Relaxed crystal structures

Ta24Al6C18Cl (P-62m), no spin, relaxed in r2SCAN:
{"group": "P-62m", "cell": {"a": 5.447, "c": 24.444}, "sites": [["Cl", "1a", 0, 0, 0], ["Al", "3f", 0.4179, 0, 0], ["Ta", "6i", 0.6627, 0, 0.0994], ["C", "2e", 0, 0, 0.1464], ["C", "4h", "1/3", "2/3", 0.1474], ["Ta", "6i", 0.3319, 0, 0.1994], ["C", "6i", 0.6663, 0, 0.2542], ["Ta", "2e", 0, 0, 0.3084], ["Ta", "4h", "1/3", "2/3", 0.3079], ["C", "6i", 0.3333, 0, 0.3601], ["Ta", "6i", 0.6664, 0, 0.4092], ["Al", "1b", 0, 0, 0.5], ["Al", "2d", "1/3", "2/3", 0.5]]}

Ta12Al3BC8 (P-62m), no spin, relaxed in r2SCAN:
{"group": "P-62m", "cell": {"a": 5.42, "c": 24.218}, "sites": [["Al", "3f", 0.3302, 0, 0], ["Ta", "6i", 0.6611, 0, 0.0918], ["B", "2e", 0, 0, 0.1414], ["C", "4h", "1/3", "2/3", 0.1422], ["Ta", "6i", 0.3332, 0, 0.1953], ["C", "6i", 0.6666, 0, 0.2507], ["Ta", "2e", 0, 0, 0.3057], ["Ta", "4h", "1/3", "2/3", 0.3053], ["C", "6i", 0.3333, 0, 0.3581], ["Ta", "6i", 0.6666, 0, 0.4078], ["Al", "1b", 0, 0, 0.5], ["Al", "2d", "1/3", "2/3", 0.5]]}
